Relaxed structures: Fm-3m KCl(100) on Cmcm CaPtO3(011)

4 cells of KCl(100) on 2 of CaPtO3(011), with [001] along [100]; the film is strained by +0.7% and −1.5% in the plane and +0.4% along its normal. The learned potential PET-MAD placed the film on the substrate, for up to three pairs of terminations. DFT then relaxed up to 6 Å on each side of the interface, with the rest of the substrate held and the rest of the film rigid, and the same atoms of each slab alone.

The interface (32 Ca, 24 Cl, 24 K, 96 O and 32 Pt atoms), relaxed in r2SCAN+rVV10:
208
Lattice="6.284 0 0 0 12.2933 0 0 0 53.76" pbc="T T F"
O 3.141 4.692 6.512
O 6.283 4.692 6.512
O 1.572 2.18 6.571
O 4.714 2.18 6.571
O 3.14 7.942 6.965
O 6.282 7.942 6.965
Ca 1.569 5.943 7.4
Ca 4.711 5.943 7.4
Pt 0.001 3.032 7.504
Pt 3.143 3.032 7.504
Pt 1.567 9.107 7.452
Pt 4.709 9.107 7.452
Ca 1.567 0.005 7.637
Ca 4.709 0.005 7.637
O 3.138 10.443 7.731
O 6.28 10.443 7.731
O 3.137 1.266 8.526
O 6.279 1.266 8.526
O 1.572 3.839 8.573
O 4.714 3.839 8.573
O 0.001 6.235 9.409
O 3.143 6.235 9.409
O 1.572 8.82 9.438
O 4.714 8.82 9.438
O 1.572 11.92 10
O 4.713 11.92 10
Ca 3.141 3.97 10.416
Ca 6.283 3.97 10.416
Pt 1.572 7.051 10.422
Pt 4.714 7.051 10.422
Pt 0 0.864 10.474
Pt 3.142 0.864 10.474
Ca 0.001 10.123 10.502
Ca 3.143 10.123 10.502
O 1.57 2.077 10.945
O 4.712 2.077 10.945
O 1.568 5.314 11.433
O 4.71 5.314 11.433
O 0.001 7.874 11.462
O 3.143 7.874 11.462
O 0 0.469 12.418
O 3.142 0.469 12.418
O 1.571 10.197 12.364
O 4.713 10.197 12.364
O 0 3.634 12.92
O 3.142 3.634 12.92
Ca 1.571 1.796 13.409
Ca 4.713 1.796 13.409
Pt 1.571 4.86 13.402
Pt 4.713 4.86 13.402
Ca 1.571 7.924 13.395
Ca 4.713 7.924 13.395
Pt 0 11.007 13.402
Pt 3.142 11.007 13.402
O 0 6.086 13.884
O 3.142 6.086 13.884
O 0 9.251 14.387
O 3.142 9.251 14.387
O 1.571 11.817 14.441
O 4.713 11.817 14.441
O 0 1.849 15.31
O 3.142 1.849 15.31
O 1.571 4.415 15.365
O 4.713 4.415 15.365
O 1.571 7.579 15.867
O 4.713 7.579 15.867
Pt 1.571 2.659 16.349
Pt 4.713 2.659 16.349
Pt 0 8.806 16.349
Pt 3.142 8.806 16.349
Ca 0 11.869 16.342
Ca 3.142 11.869 16.342
Ca 0 5.742 16.357
Ca 3.142 5.742 16.357
O 1.571 10.032 16.832
O 4.713 10.032 16.832
O 1.571 0.903 17.334
O 4.713 0.903 17.334
O 0 3.469 17.388
O 3.142 3.469 17.388
O 1.571 5.794 18.258
O 4.713 5.794 18.258
O 0 8.36 18.312
O 3.142 8.36 18.312
O 0 11.525 18.814
O 3.142 11.525 18.814
Pt 1.571 0.458 19.297
Pt 4.713 0.458 19.297
Ca 1.571 3.521 19.289
Ca 4.713 3.521 19.289
Pt 0 6.604 19.297
Pt 3.142 6.604 19.297
Ca 1.571 9.687 19.303
Ca 4.713 9.687 19.303
O 0 1.684 19.779
O 3.142 1.684 19.779
O 0 4.848 20.281
O 3.142 4.848 20.281
O 1.571 7.414 20.335
O 4.713 7.414 20.335
O 0 9.739 21.205
O 3.142 9.739 21.205
O 1.571 0.012 21.259
O 4.713 0.012 21.259
O 1.571 3.177 21.761
O 4.713 3.177 21.761
Pt 0 4.403 22.244
Pt 3.142 4.403 22.244
Ca 0 7.467 22.236
Ca 3.142 7.467 22.236
Pt 1.571 10.549 22.244
Pt 4.713 10.549 22.244
Ca 0 1.339 22.25
Ca 3.142 1.339 22.25
O 1.571 5.629 22.726
O 4.713 5.629 22.726
O 1.571 8.793 23.228
O 4.713 8.793 23.228
O 0 11.36 23.282
O 3.142 11.36 23.282
O 1.564 1.39 24.157
O 4.719 1.39 24.157
O 0 3.946 24.206
O 3.142 3.955 24.199
O 3.141 7.156 24.72
O 6.283 7.158 24.708
Pt 3.142 2.206 25.191
Pt 6.283 2.201 25.204
Ca 1.574 5.289 25.225
Ca 4.709 5.289 25.225
Pt 1.577 8.38 25.18
Pt 4.705 8.38 25.18
Ca 1.562 11.424 25.183
Ca 4.72 11.424 25.183
O 6.283 9.612 25.635
O 3.141 9.612 25.659
O 3.141 0.448 26.113
O 0 0.451 26.245
O 1.583 2.999 26.217
O 4.7 3.001 26.216
O 6.283 5.387 27.038
O 3.14 5.319 27.094
O 1.602 7.959 27.131
O 4.678 7.958 27.131
O 1.575 11.074 27.787
O 4.702 11.075 27.782
Ca 6.282 9.242 27.943
Ca 6.282 3.276 28.038
Pt 3.138 0.095 28.139
Pt 1.565 6.16 28.12
Pt 4.715 6.159 28.12
Pt 6.279 0.049 28.209
Ca 3.139 9.188 28.178
Ca 3.139 3.211 28.387
O 1.564 1.27 28.64
O 4.712 1.272 28.634
O 3.141 6.942 29.083
O 6.282 7.049 29.054
O 1.525 4.476 29.159
O 4.754 4.474 29.158
Cl 6.267 11.591 30.464
Cl 3.111 9.202 31.1
K 6.262 3.101 31.265
K 3.117 5.654 31.313
K 6.253 8.558 31.5
K 3.106 12.109 31.477
Cl 3.125 2.67 31.582
Cl 6.261 5.818 32.104
K 3.1 8.903 34.589
Cl 6.242 9.021 34.624
Cl 3.099 11.992 34.602
Cl 6.247 2.725 34.677
K 3.104 2.857 34.651
Cl 3.104 5.902 34.78
K 6.241 12.037 34.793
K 6.244 5.842 34.916
Cl 3.099 2.805 37.852
K 6.241 2.805 37.852
K 3.099 5.878 37.852
Cl 6.241 5.878 37.852
Cl 3.099 8.951 37.852
K 6.241 8.951 37.852
K 3.099 12.025 37.852
Cl 6.241 12.025 37.852
K 3.099 2.805 40.983
Cl 6.241 2.805 40.983
Cl 3.099 5.878 40.983
K 6.241 5.878 40.983
K 3.099 8.951 40.983
Cl 6.241 8.951 40.983
Cl 3.099 12.025 40.983
K 6.241 12.025 40.983
Cl 3.095 2.805 44.114
K 6.254 2.813 44.116
K 3.112 5.886 44.116
Cl 6.237 5.878 44.114
Cl 3.095 8.952 44.114
K 6.254 8.96 44.116
K 3.112 12.033 44.116
Cl 6.237 12.025 44.114
K 3.102 2.806 47.224
Cl 6.243 2.804 47.24
Cl 3.101 5.877 47.24
K 6.244 5.879 47.224
K 3.102 8.952 47.224
Cl 6.243 8.95 47.24
Cl 3.101 12.024 47.24
K 6.244 12.026 47.224

The strained slab of Fm-3m KCl(100) alone (24 Cl and 24 K atoms), relaxed in r2SCAN+rVV10:
48
Lattice="6.284 0 0 0 12.2933 0 0 0 28.8" pbc="T T F"
Cl 3.093 2.829 6.587
K 6.233 2.83 6.605
K 3.098 5.905 6.609
Cl 6.239 5.907 6.578
Cl 3.099 8.977 6.589
K 6.242 8.979 6.612
Cl 6.242 12.05 6.589
K 3.103 12.053 6.616
K 3.09 2.826 9.704
Cl 6.231 2.829 9.703
Cl 3.09 5.9 9.702
K 6.232 5.901 9.699
K 3.093 8.972 9.709
Cl 6.235 8.972 9.708
Cl 3.095 12.046 9.714
K 6.242 12.048 9.708
Cl 3.089 2.824 12.833
K 6.231 2.824 12.833
K 3.089 5.897 12.833
Cl 6.231 5.897 12.833
Cl 3.089 8.971 12.833
K 6.231 8.971 12.833
K 3.089 12.044 12.833
Cl 6.231 12.044 12.833
K 3.089 2.824 15.964
Cl 6.231 2.824 15.964
Cl 3.089 5.897 15.964
K 6.231 5.897 15.964
K 3.089 8.971 15.964
Cl 6.231 8.971 15.964
Cl 3.089 12.044 15.964
K 6.231 12.044 15.964
Cl 3.085 2.824 19.096
K 6.243 2.832 19.097
K 3.101 5.906 19.097
Cl 6.227 5.897 19.096
Cl 3.085 8.971 19.096
K 6.243 8.979 19.097
Cl 6.227 12.044 19.096
K 3.101 12.052 19.097
K 3.091 2.825 22.205
Cl 6.233 2.823 22.222
Cl 3.091 5.896 22.222
K 6.233 5.898 22.205
K 3.091 8.971 22.205
Cl 6.233 8.97 22.222
Cl 3.091 12.043 22.222
K 6.233 12.045 22.205
